Relaxed structures: amorphous Si54Zr40Al6 oxide

A learned potential made each cell by melting and quenching, and DFT then relaxed it at 0 K.

A cell of the glass, with its volume free (Al2O65Si18Zr13), relaxed in r2SCAN+rVV10:
98
Lattice="10.8911 0 0 0 10.8911 0 0 0 10.8911" pbc="T T T"
Si 9.398 0.843 0.314
O 9.294 2.45 0.319
O 2.895 4.26 0.369
O 6.152 1.799 0.605
Zr 10.76 3.801 0.582
O 8.149 6.548 0.567
Si 8.193 8.165 0.822
Si 2.738 2.782 1.121
O 8.185 0.108 1.194
O 5.018 5.733 1.2
O 10.588 0.301 1.253
O 0.477 5.698 1.258
Zr 6.095 10.843 1.307
O 6.763 8.578 1.502
O 1.207 2.789 1.609
Zr 2.438 6.36 1.694
O 9.357 8.399 1.965
O 3.893 2.752 2.212
O 3.923 7.819 2.397
O 4.474 10.408 2.42
Zr 5.866 6.925 2.472
Zr 10.125 6.488 2.716
O 1.135 7.629 2.671
O 9.889 4.197 2.778
Zr 9.585 10.486 2.847
O 2.85 5.318 3.303
Si 4.096 9.157 3.344
O 0.826 10.651 3.389
O 5.777 1.751 3.592
O 7.514 6.502 3.618
O 7.486 10.489 3.613
O 8.899 1.711 3.678
Si 4.248 2.255 3.696
Si 9.937 3.01 3.92
O 3.009 1.27 4.117
O 0.522 2.354 4.118
O 5.551 8.718 4.076
O 5.244 5.871 4.2
Si 1.423 1.004 4.264
Al 7.223 1.298 4.441
O 10.567 6.92 4.536
Zr 1.017 8.742 4.469
O 2.967 9.221 4.452
O 9.899 9.358 4.538
Si 3.851 5.064 4.556
O 4.167 3.493 4.741
Si 6.696 9.634 4.802
Si 6.936 6.014 5.158
O 9.51 3.68 5.355
O 6.885 4.384 5.404
O 6.175 0.066 5.59
O 1.126 0.369 5.735
O 7.625 8.783 5.743
O 3.159 5.571 5.917
O 8.443 6.229 5.883
O 7.547 2.098 6.079
Zr 9.392 7.914 6.074
Si 8.099 3.668 6.182
O 6.004 6.747 6.345
O 0.669 8.338 6.442
Si 1.037 1.035 7.215
O 0.94 5.199 7.344
O 2.335 2.003 7.412
O 10.632 2.011 7.362
Si 2.517 5.621 7.391
Zr 6.479 0.86 7.532
O 8.467 4.166 7.7
Si 6.267 7.265 7.842
O 2.878 7.1 7.961
Al 0.586 9.093 8.044
O 9.713 9.083 7.971
Zr 10.566 3.865 8.084
O 5.502 8.64 8.163
O 7.516 10.302 8.195
O 1.1 10.713 8.242
O 4.724 0.286 8.288
O 7.858 7.167 8.267
O 3.221 4.643 8.503
O 7.086 2.088 8.968
O 5.768 6.156 8.964
Si 4.799 9.77 9.118
Si 8.779 9.834 9.059
Zr 2.814 2.669 9.177
Si 2.557 7.791 9.406
O 0.994 8.105 9.418
O 3.354 9.189 9.506
O 4.812 3.136 9.639
O 0.862 3.243 9.649
Zr 7.992 5.597 9.57
O 9.459 0.263 9.697
O 9.816 4.884 9.801
Si 6.303 2.721 10.209
Zr 4.566 5.144 10.237
O 8.453 8.868 10.308
O 6.767 4.267 10.509
O 5.62 10.068 10.475
O 3.083 6.785 10.578
O 2.919 1.645 10.873

A cell of the glass, with its volume free (Al2O67Si18Zr14), relaxed in r2SCAN+rVV10:
101
Lattice="11.0837 0 0 0 11.0837 0 0 0 11.0837" pbc="T T T"
O 0.724 4.353 0.075
Si 1.969 7.428 0.154
O 9.261 9.124 0.249
Zr 8.382 1.546 0.393
O 2.603 8.888 0.358
O 4.528 0.116 0.455
O 9.88 2.902 0.457
O 3.106 6.33 0.536
O 0.277 10.656 0.45
Zr 2.194 10.841 0.504
O 4.225 3.892 0.727
O 5.645 8.404 0.704
O 2.317 1.85 0.792
O 0.513 7.35 0.882
O 6.611 1.677 1.256
O 9.192 6.556 1.324
Si 10.085 10.073 1.3
Si 3.4 2.793 1.566
O 9.172 0.26 1.68
Si 5.468 0.675 1.691
Zr 0.399 3.461 2.021
Si 5.82 8.831 2.228
O 4.336 1.644 2.437
O 6.056 10.444 2.4
O 10.603 9.221 2.631
O 0.63 5.268 2.745
Zr 10.628 6.839 2.725
O 2.074 10.627 2.705
O 2.544 3.306 2.826
O 7.033 8.031 2.945
O 9.776 3.346 3.017
O 4.52 8.474 3.122
O 0.643 1.851 3.508
Zr 2.494 1.25 3.81
O 8.943 6.625 4.073
Si 7.868 7.813 4.286
Zr 0.952 9.553 4.257
O 0.419 7.531 4.487
O 4.299 10.695 4.529
Si 4.11 9.062 4.566
Zr 10.172 2.448 4.748
O 2.609 8.636 4.83
O 8.355 9.246 4.792
O 9.329 0.602 4.924
O 6.128 1.307 5.279
O 10.609 4.68 5.287
O 1.633 0.032 5.374
O 3.469 1.794 5.527
O 8.544 3.262 5.636
O 7.136 7.072 5.59
Si 4.717 0.717 5.694
Si 9.063 10.35 5.738
O 5.05 8.522 5.766
O 6.279 4.191 5.886
Zr 8.7 5.339 5.878
Al 7.017 2.571 6.047
Zr 0.578 6.187 6.077
O 10.546 9.658 6.123
O 0.197 2.11 6.528
Si 6.001 7.608 6.669
O 3.793 4.13 6.789
O 9.979 6.682 6.78
Si 5.257 4.657 7.028
O 4.307 0.117 7.147
O 8.296 10.484 7.147
Zr 2.333 0.723 7.332
O 2.411 6.298 7.321
O 5.321 6.271 7.273
O 1.289 8.452 7.453
O 0.835 4.546 7.557
O 7.118 1.986 7.67
O 7.97 5.292 7.748
Si 0.048 9.499 7.691
Si 0.49 2.983 7.822
O 6.599 8.372 7.945
Al 2.592 4.517 7.961
O 0.746 10.87 8.134
O 2.042 2.541 8.234
Si 2.325 7.535 8.354
O 5.775 4.044 8.515
O 9.987 8.953 8.71
O 3.762 8.026 8.891
Zr 8.066 9.758 8.942
Si 6.431 2.57 8.956
O 10.54 2.953 9.055
O 3.123 0.016 9.512
O 3.21 4.792 9.517
Zr 7.429 5.238 9.549
O 5.286 1.624 9.562
O 5.814 10.064 9.591
O 1.418 7.219 9.688
Si 4.708 0.146 9.864
O 8.239 0.346 9.937
O 7.716 7.323 9.945
Zr 5.538 7.959 9.874
O 7.452 3.16 10.102
O 9.489 5.179 10.066
Si 10.485 3.898 10.391
O 5.444 5.881 10.427
Zr 9.755 7.258 10.747
Si 3.976 5.189 10.829

A cell of the glass, with its volume free (Al2O65Si18Zr13), relaxed in r2SCAN+rVV10:
98
Lattice="10.9665 0 0 0 10.9665 0 0 0 10.9665" pbc="T T T"
Si 2.285 1.648 0.215
O 3.932 6.997 0.32
O 9.351 0.426 0.454
O 6.783 6.655 0.622
O 9.747 6.268 0.839
Zr 2.434 5.275 0.931
O 1.237 7.024 0.87
O 0.252 9.407 0.923
O 8.965 3.953 0.984
Si 4.084 8.514 0.988
O 5.2 0.49 1.092
Si 6.893 8.169 1.25
Si 7.758 2.928 1.399
O 2.767 1.306 1.727
O 6.523 3.914 1.666
O 3.999 4.516 1.806
O 2.93 9.259 1.788
Al 10.104 4.937 1.939
O 5.449 8.515 1.903
O 0.838 4.49 2.019
Si 4.272 1.023 2.305
O 8.086 8.434 2.261
Zr 1.383 8.217 2.473
O 8.05 1.875 2.563
Si 5.228 3.909 2.646
O 2.624 6.572 2.775
O 10.66 1.978 2.897
O 4.87 2.371 2.964
O 9.436 10.543 3.004
O 10.521 8.151 3.213
Si 9.342 1.166 3.303
Si 9.161 9.003 3.345
O 9.618 4.698 3.607
O 4.258 10.951 3.56
O 5.66 4.683 3.978
Zr 0.647 3.382 4.053
Si 2.618 6.249 4.377
O 1.841 4.892 4.599
O 6.742 10.227 4.601
Si 5.255 10.865 4.809
O 9.03 1.269 4.882
O 1.905 7.685 4.876
O 8.752 8.704 4.897
O 1.761 2.074 4.979
O 4.038 6.371 5.05
Si 9.365 4.902 5.238
O 6.458 6.959 5.239
Si 5.475 5.668 5.256
O 5.585 1.266 5.608
O 10.089 6.26 5.632
O 10.362 3.659 5.743
O 7.937 4.702 5.927
O 4.733 9.689 5.879
Zr 7.534 1.004 6.096
Al 9.789 7.855 6.104
Zr 6.886 8.669 6.066
O 2.582 0.128 6.475
Si 1.911 1.611 6.516
Si 1.698 7.857 6.54
O 5.402 4.916 6.673
O 0.279 8.563 6.7
O 1.885 6.328 7.074
Si 3.649 10.071 7.089
O 7.749 10.33 7.172
O 0.483 1.607 7.271
O 8.02 2.46 7.323
O 2.914 2.595 7.35
O 8.486 7.953 7.258
O 2.875 8.668 7.336
Zr 6.922 4.173 7.739
Zr 10.15 3.008 7.828
O 6.197 8.336 8.26
O 4.531 10.677 8.271
O 0.643 4.289 8.377
Si 1.523 5.628 8.494
O 5.508 3.048 8.807
O 8.748 4.484 8.856
Zr 8.134 9.141 8.892
Zr 3.599 3.223 9.024
O 9.59 1.775 9.312
O 6.446 5.614 9.295
O 0.708 6.788 9.273
O 2.895 5.235 9.362
O 7.372 0.147 9.578
O 10.132 9.685 9.697
Zr 5.545 7.283 9.834
O 8.824 7.34 9.765
Zr 5.272 0.063 10.097
O 3.523 1.348 10.109
Si 8.463 1.171 10.248
Zr 8.252 5.521 10.478
O 4.389 9.248 10.51
Zr 10.674 7.722 10.634
O 6.917 8.924 10.737
O 0.989 0.74 10.783
O 2.219 3.26 10.888
Si 10.725 10.65 10.948
O 7.435 2.21 10.951

A cell of the glass, with its volume free (Al2O65Si18Zr13), relaxed in r2SCAN+rVV10:
98
Lattice="11.0624 0 0 0 11.0624 0 0 0 11.0624" pbc="T T T"
O 9.415 3.168 0.057
Si 6.25 8.451 0.062
O 1.206 5.95 0.202
Si 10.858 6.735 0.42
O 6.816 6.982 0.388
O 7.298 9.607 0.371
O 7.005 4.345 0.593
O 1.425 1.087 0.764
Zr 0.674 10.05 0.822
Si 3.348 8.2 0.997
O 4.922 8.724 1.037
O 9.839 5.653 1.102
O 0.124 8.11 1.142
O 4.641 0.738 1.247
O 4.775 5.44 1.181
O 2.823 3.029 1.254
Zr 2.811 5.163 1.341
Si 6.351 5.684 1.26
Al 8.219 10.663 1.331
Si 9.867 4.051 1.362
O 7.912 1.453 1.54
O 0.326 3.544 1.516
O 9.914 10.377 1.534
O 2.657 9.582 1.554
Si 1.419 2.396 1.774
O 2.964 7.081 2.015
O 8.944 3.615 2.62
Zr 4.225 10.487 2.617
O 6.957 5.842 2.726
Si 8.484 2.116 3.08
O 1.933 5.009 3.144
O 8.057 10.278 3.107
O 0.729 10.635 3.118
O 1.466 2.071 3.343
Al 9.98 10.552 3.334
O 9.768 1.238 3.394
O 5.637 9.639 3.631
Si 1.566 0.611 4.025
O 3.118 0.181 4.054
O 7.308 1.994 4.159
Si 6.818 6.468 4.195
O 0.254 6.883 4.234
Si 7.14 9.461 4.191
O 7.587 7.905 4.266
Si 1.398 5.714 4.481
O 10.002 9.272 4.512
O 5.293 6.764 4.595
Si 0.015 8.243 5.07
O 7.488 5.422 5.229
O 1.437 9.046 5.327
O 0.662 4.591 5.428
O 2.54 6.408 5.399
O 0.945 0.762 5.561
O 7.185 10.116 5.692
O 9.376 1.509 5.996
Zr 7.351 1.516 6.143
Zr 4.253 6.767 6.273
O 5.303 1.32 6.481
Si 10.841 1.439 6.543
Si 7.076 4.901 6.729
O 10.644 7.974 6.667
O 5.444 5.159 6.833
O 7.378 3.332 6.891
Si 1.035 4.218 6.958
O 4.964 8.54 7.072
Zr 1.376 9.897 7.056
O 2.603 4.038 7.22
O 0.281 2.789 7.267
O 3.116 10.808 7.322
O 10.867 0.166 7.645
O 8.119 5.816 7.648
Zr 6.721 9.531 7.648
Si 4.364 0.806 7.661
O 7.862 0.17 7.904
O 0.461 5.452 7.954
Zr 9.681 6.893 8.056
O 3.613 6.323 8.247
O 2.022 8.427 8.21
O 8.551 8.7 8.429
O 5.288 10.778 8.503
Zr 4.127 4.212 8.589
O 3.796 1.961 8.653
Zr 3.84 9.208 8.97
Zr 9.47 10.474 8.997
O 6.074 4.602 9.155
Zr 1.896 6.413 9.283
O 5.775 8.547 9.576
O 10.502 6.995 9.883
O 2.864 4.778 10.039
O 0.057 9.935 9.986
O 7.165 2.313 10.08
O 3.152 10.673 10.112
Si 6.264 3.627 10.399
O 3.016 7.881 10.502
O 8.923 0.522 10.584
O 4.774 3.068 10.619
Zr 3.503 1.479 10.886
Si 8.374 1.957 11.048

A cell of the glass, with its volume free (Al2O67Si18Zr14), relaxed in r2SCAN+rVV10:
101
Lattice="11.0148 0 0 0 11.0148 0 0 0 11.0148" pbc="T T T"
O 1.075 0.744 0.118
Zr 10.699 4.822 0.088
Si 6.215 3.389 0.249
Zr 6.057 6.458 0.209
O 6.188 0.034 0.38
Si 1.34 2.297 0.359
O 3.224 6.078 0.455
Si 4.752 0.688 0.634
Zr 0.871 9.83 0.557
O 5.257 2.294 0.991
O 2.764 2.695 0.991
O 7.275 8.07 0.954
O 0.231 3.087 1.248
O 6.88 4.518 1.249
O 1.767 8.156 1.214
O 9.943 9.47 1.283
Si 2.156 6.642 1.629
O 0.936 5.567 1.779
O 9.414 4.681 1.921
O 3.957 0.348 2.043
O 5.508 6.916 2.287
Si 7.944 4.217 2.48
Al 6.607 8.36 2.584
Zr 3.761 2.647 2.706
O 0.618 10.769 2.665
O 7.769 2.661 2.795
Si 10.162 10.04 2.828
O 4.464 4.479 2.892
O 3.002 6.661 3.017
O 5.706 9.74 3.099
Zr 0.048 3.967 3.28
Si 4.488 6.055 3.254
Si 4.486 10.667 3.494
O 9.005 10.934 3.458
O 7.901 8.111 3.639
O 10.655 2.042 3.66
O 2.133 2.306 3.665
O 7.443 5.217 3.672
O 10.508 8.759 3.765
Al 0.998 0.984 3.956
O 4.823 1.226 4.095
O 3.341 9.943 4.332
Zr 8.675 1.702 4.379
O 9.721 6.417 4.42
Si 9.257 7.971 4.426
O 9.359 3.89 4.577
O 0.962 4.771 4.819
Si 8.61 5.301 4.824
O 4.926 6.29 4.777
O 1.206 0.122 5.462
O 7.004 1.428 5.483
Si 5.423 1.571 5.668
O 9.037 8.584 5.898
Zr 2.198 9.6 6.045
O 9.685 1.717 6.125
O 4.993 3.03 6.24
Si 4.187 6.278 6.206
O 2.972 5.226 6.308
O 8.103 5.66 6.274
Si 1.339 5.03 6.365
O 4.668 0.43 6.509
O 3.663 7.794 6.51
O 0.621 6.239 7.146
O 0.464 8.848 7.082
Si 9.848 9.026 7.202
O 0.933 3.732 7.261
O 5.297 5.765 7.326
O 6.362 8.073 7.538
Si 9.833 1.101 7.555
O 9.485 10.543 7.576
Zr 7.314 6.448 7.88
O 2.979 9.911 7.872
Zr 4.946 3.779 8.147
O 0.264 1.399 8.227
O 2.853 2.275 8.2
O 7.154 4.123 8.316
O 9.375 7.896 8.332
Zr 4.56 8.459 8.331
Zr 3.96 0.61 8.424
Si 1.289 2.658 8.379
O 8.604 1.739 8.545
O 5.539 1.909 8.847
O 5.52 10.22 8.838
Zr 0.462 7.306 8.861
O 3.437 4.81 9.005
O 2.619 7.417 9.084
Si 8.195 3.23 9.173
Zr 6.993 0.328 9.599
O 9.443 4.06 9.708
O 1.194 5.648 9.939
Si 2.807 5.973 9.874
O 7.6 6.632 9.923
O 0.138 9.073 9.949
O 8.328 10.011 9.882
O 1.082 3.117 9.953
O 4.988 7.446 9.997
O 5.514 4.474 10.316
O 3.712 0.436 10.479
O 7.419 2.559 10.519
O 10.171 6.726 10.602
Zr 8.873 8.295 10.654

A cell of the glass, with its volume free (Al2O65Si18Zr13), relaxed in r2SCAN+rVV10:
98
Lattice="10.97 0 0 0 10.97 0 0 0 10.97" pbc="T T T"
Si 0.348 5.491 0.03
Zr 10.738 9.852 0.049
O 10.538 1.482 0.211
O 3.822 10.717 0.589
Si 9.001 7.15 0.785
O 1.932 2.285 0.949
Si 3.251 9.195 0.94
O 5.076 3.33 1.237
O 1.624 9.193 1.163
Zr 3.773 1.819 1.437
Zr 6.522 4.857 1.393
O 10.058 8.218 1.453
O 0.771 5.555 1.584
O 8.148 6.218 1.801
O 8.465 1.307 1.917
O 5.641 6.647 1.944
Al 10.236 1.37 2.037
O 10.715 10.683 2.191
O 3.14 6.252 2.405
O 3.937 8.741 2.352
O 10.837 2.877 2.539
Si 4.373 7.242 2.781
Si 1.702 5.73 2.875
Zr 0.463 9.007 3.044
O 6.978 4.554 3.308
O 3.727 1.887 3.415
O 7.632 8.474 3.364
Al 7.846 1.078 3.628
O 1.832 4.304 3.618
O 6.139 1.107 3.785
Zr 6.924 6.672 3.813
O 0.983 6.883 3.812
Si 0.507 3.384 3.897
O 8.741 2.434 4.23
O 1.771 9.841 4.184
O 4.991 7.124 4.254
O 10.052 8.517 4.537
O 8.555 10.697 4.456
Si 4.787 1.47 4.577
Si 8.491 9.123 4.56
O 10.539 4.436 4.745
O 8.802 6.18 4.668
O 0.832 2.053 4.792
Zr 8.32 4.124 4.974
Zr 10.584 6.494 5.382
O 4.133 0.312 5.481
O 5.136 2.679 5.692
O 6.599 5.4 5.688
O 7.776 8.46 5.912
Zr 2.637 10.038 5.927
O 3.803 8.452 6.051
O 3.069 5.739 6.154
Si 0.78 2.129 6.401
O 7.561 2.363 6.609
O 1.666 3.419 6.766
Si 3.71 7.085 6.835
O 1.476 0.762 7.005
O 10.262 2.055 6.979
Si 6.012 2.657 7.032
O 8.98 4.333 6.971
O 1.152 9.014 6.955
O 9.869 7.457 7.124
Si 2.121 4.888 7.226
Si 6.362 5.674 7.243
O 0.777 5.863 7.182
Si 8.32 7.902 7.347
Si 8.932 2.813 7.498
O 5.046 6.566 7.637
O 6.057 4.143 7.882
O 7.526 6.589 7.886
O 2.828 7.427 8.199
O 5.552 1.747 8.272
Zr 0.683 7.74 8.323
O 8.212 9.093 8.402
O 3.275 10.831 8.434
Si 1.794 0.498 8.63
O 2.956 4.759 8.605
O 8.682 2.349 9
O 1.446 1.942 9.289
O 0.972 10.431 9.519
Zr 4.859 0.194 9.662
Zr 3.526 6.344 9.815
O 10.481 8.392 9.784
O 6.183 9.711 9.817
Si 7.738 9.298 9.938
Zr 5.495 3.256 9.993
O 1.435 6.369 10.158
O 3.974 2.012 10.27
O 0.353 3.951 10.496
O 5.107 5.229 10.451
O 8.703 10.501 10.556
O 6.34 1.288 10.695
Si 0.862 2.443 10.721
Zr 8.233 1.708 10.844
O 9.821 6.052 10.841
O 7.921 7.965 10.836
O 3.667 8.131 10.772
O 7.385 3.652 10.956
